Relaxed crystal structures

KCrV2O7 (P2/c), relaxed in r2SCAN+U:
{"group": "P2/c", "cell": {"a": 8.104, "b": 4.846, "c": 6.859, "beta": 101.44}, "sites": [["K", "2e", 0, 0.3966, 0.25], ["Cr", "2b", 0.5, 0.5, 0], ["V", "4g", 0.3237, 0.0023, 0.1224], ["O", "2f", 0.5, 0.7138, 0.25], ["O", "4g", 0.1423, 0.1302, 0.6194], ["O", "4g", 0.2874, 0.3223, 0.0194], ["O", "4g", 0.3842, 0.1594, 0.3868]]}

Cr2O3 (R-3c), relaxed in HSE06:
{"group": "R-3c", "cell": {"a": 4.949, "c": 13.589}, "sites": [["Cr", "12c", 0, 0, 0.3473], ["O", "18e", 0.3054, 0, 0.25]]}

Cr2V3O6 (C2/m), relaxed in r2SCAN+U:
{"group": "C2/m", "cell": {"a": 5.218, "b": 8.922, "c": 5.062, "beta": 109.06}, "sites": [["Cr", "4g", 0, 0.1688, 0], ["V", "2c", 0, 0, 0.5], ["V", "4h", 0, 0.6496, 0.5], ["O", "4i", 0.2182, 0, 0.2257], ["O", "8j", 0.2655, 0.3174, 0.2476]]}

CrV2O4 (P4122), relaxed in r2SCAN+U:
{"group": "P4_122", "cell": {"a": 5.984, "c": 8.363}, "sites": [["V", "4a", 0, 0.246, 0], ["Cr", "4b", 0.5, 0.2486, 0], ["V", "4c", 0.253, 0.253, 0.375], ["O", "8d", -0.0133, 0.2634, 0.2519], ["O", "8d", 0.516, 0.2616, 0.2393]]}

KCr9V6O20 (P-1), relaxed in r2SCAN+U:
{"group": "P-1", "cell": {"a": 7.125, "b": 7.792, "c": 7.882, "alpha": 116.85, "beta": 91.99, "gamma": 91.52}, "sites": [["K", "1a", 0, 0, 0], ["Cr", "1d", 0.5, 0, 0], ["Cr", "2i", 0.1563, 0.6431, 0.0905], ["Cr", "2i", 0.1583, 0.4675, 0.3709], ["Cr", "2i", 0.161, 0.9061, 0.5361], ["Cr", "2i", 0.1783, 0.3265, 0.6646], ["V", "2i", 0.4834, 0.4249, 0.1306], ["V", "2i", 0.488, 0.8759, 0.2824], ["V", "2i", 0.4951, 0.2737, 0.4159], ["O", "2i", 0.0002, 0.6906, 0.5415], ["O", "2i", 0.0143, 0.128, 0.6795], ["O", "2i", 0.0135, 0.5235, 0.8331], ["O", "2i", 0.3167, 0.2651, 0.2061], ["O", "2i", 0.3168, 0.6758, 0.3379], ["O", "2i", 0.3347, 0.0909, 0.488], ["O", "2i", 0.3409, 0.9411, 0.7512], ["O", "2i", 0.3448, 0.5019, 0.5996], ["O", "2i", 0.3473, 0.7948, 0.0293], ["O", "2i", 0.3586, 0.3535, 0.8711]]}

CrV4O6 (P1), relaxed in r2SCAN+U:
{"group": "P1", "cell": {"a": 5.079, "b": 5.16, "c": 5.185, "alpha": 119.76, "beta": 99.16, "gamma": 99.34}, "sites": [["Cr", "1a", 0, 0, 0], ["V", "1a", 0.0107, 0.3405, 0.6584], ["V", "1a", 0.4961, 0.8094, 0.1703], ["V", "1a", 0.5052, 0.182, 0.8378], ["V", "1a", 0.5087, 0.5164, 0.4845], ["O", "1a", 0.2346, 0.3878, 0.0662], ["O", "1a", 0.2653, 0.0988, 0.3983], ["O", "1a", 0.2654, 0.7764, 0.7806], ["O", "1a", 0.7389, 0.2057, 0.2292], ["O", "1a", 0.744, 0.5922, 0.8965], ["O", "1a", 0.7612, 0.9451, 0.6133]]}

CrV4O6 (P1), relaxed in HSE06:
{"group": "P1", "cell": {"a": 5.056, "b": 5.133, "c": 5.153, "alpha": 119.62, "beta": 99.15, "gamma": 99.3}, "sites": [["Cr", "1a", 0, 0, 0], ["V", "1a", 0.0109, 0.341, 0.6579], ["V", "1a", 0.4959, 0.8057, 0.1693], ["V", "1a", 0.5067, 0.1898, 0.8439], ["V", "1a", 0.5096, 0.5147, 0.4823], ["O", "1a", 0.2316, 0.3889, 0.0675], ["O", "1a", 0.2664, 0.0968, 0.397], ["O", "1a", 0.2665, 0.7791, 0.7829], ["O", "1a", 0.7388, 0.2023, 0.2281], ["O", "1a", 0.7447, 0.5945, 0.8978], ["O", "1a", 0.7581, 0.9469, 0.6154]]}

CrV4O6 (C2/m), relaxed in r2SCAN+U:
{"group": "C2/m", "cell": {"a": 5.211, "b": 8.765, "c": 5.267, "beta": 108.87}, "sites": [["V", "4g", 0, 0.1734, 0], ["Cr", "2c", 0, 0, 0.5], ["V", "4h", 0, 0.6544, 0.5], ["O", "4i", 0.2289, 0, 0.2633], ["O", "8j", 0.2756, 0.3289, 0.2789]]}

Cr2V5O8 (C2/m), relaxed in r2SCAN+U:
{"group": "C2/m", "cell": {"a": 10.556, "b": 6.017, "c": 5.192, "beta": 109.33}, "sites": [["V", "2b", 0, 0.5, 0], ["V", "4e", 0.25, 0.25, 0], ["V", "4h", 0, 0.2417, 0.5], ["Cr", "4i", 0.2454, 0, 0.4841], ["O", "4i", 0.8627, 0, 0.2738], ["O", "8j", 0.1386, 0.2679, 0.2792], ["O", "4i", 0.3721, 0, 0.2538]]}

Cr2V8O11 (P-1), relaxed in r2SCAN+U:
{"group": "P-1", "cell": {"a": 5.299, "b": 5.106, "c": 8.009, "alpha": 84.4, "beta": 90.13, "gamma": 82.47}, "sites": [["Cr", "2i", 0.453, 0.2642, 0.911], ["V", "2i", 0.8247, 0.0969, 0.6481], ["V", "2i", 0.6452, 0.1826, 0.2696], ["V", "2i", 0.0825, 0.4416, 0.1712], ["V", "2i", 0.2758, 0.3615, 0.5433], ["O", "2i", 0.3458, 0.0869, 0.1302], ["O", "2i", 0.1554, 0.202, 0.7726], ["O", "2i", 0.7384, 0.391, 0.0403], ["O", "2i", 0.59, 0.4497, 0.6981], ["O", "2i", 0.9578, 0.2694, 0.4107], ["O", "1f", 0.5, 0, 0.5]]}

Cr2V7O10 (P-1), relaxed in r2SCAN+U:
{"group": "P-1", "cell": {"a": 5.292, "b": 6.075, "c": 6.643, "alpha": 101.7, "beta": 106.38, "gamma": 73.87}, "sites": [["Cr", "2i", 0.6072, 0.3975, 0.2011], ["V", "2i", 0.5941, 0.9038, 0.1894], ["V", "1c", 0, 0.5, 0], ["V", "2i", 0.1957, 0.2971, 0.395], ["V", "2i", 0.1911, 0.8106, 0.3808], ["O", "2i", 0.3282, 0.2203, 0.1136], ["O", "2i", 0.3295, 0.6693, 0.0912], ["O", "2i", 0.121, 0.8796, 0.6864], ["O", "2i", 0.1096, 0.4019, 0.7039], ["O", "1f", 0.5, 0, 0.5], ["O", "1h", 0.5, 0.5, 0.5]]}

Cr2V7O10 (P-1), relaxed in r2SCAN+U:
{"group": "P-1", "cell": {"a": 5.316, "b": 6.045, "c": 6.673, "alpha": 77.71, "beta": 98.48, "gamma": 72.73}, "sites": [["Cr", "2i", 0.6108, 0.2947, 0.1979], ["V", "2i", 0.5912, 0.805, 0.197], ["V", "1c", 0, 0.5, 0], ["V", "2i", 0.1965, 0.0947, 0.386], ["V", "2i", 0.1913, 0.6096, 0.3887], ["O", "2i", 0.3323, 0.1671, 0.1037], ["O", "2i", 0.3248, 0.6227, 0.0954], ["O", "2i", 0.1196, 0.0423, 0.6902], ["O", "2i", 0.1085, 0.555, 0.7], ["O", "2i", 0.5023, 0.2562, 0.4854]]}
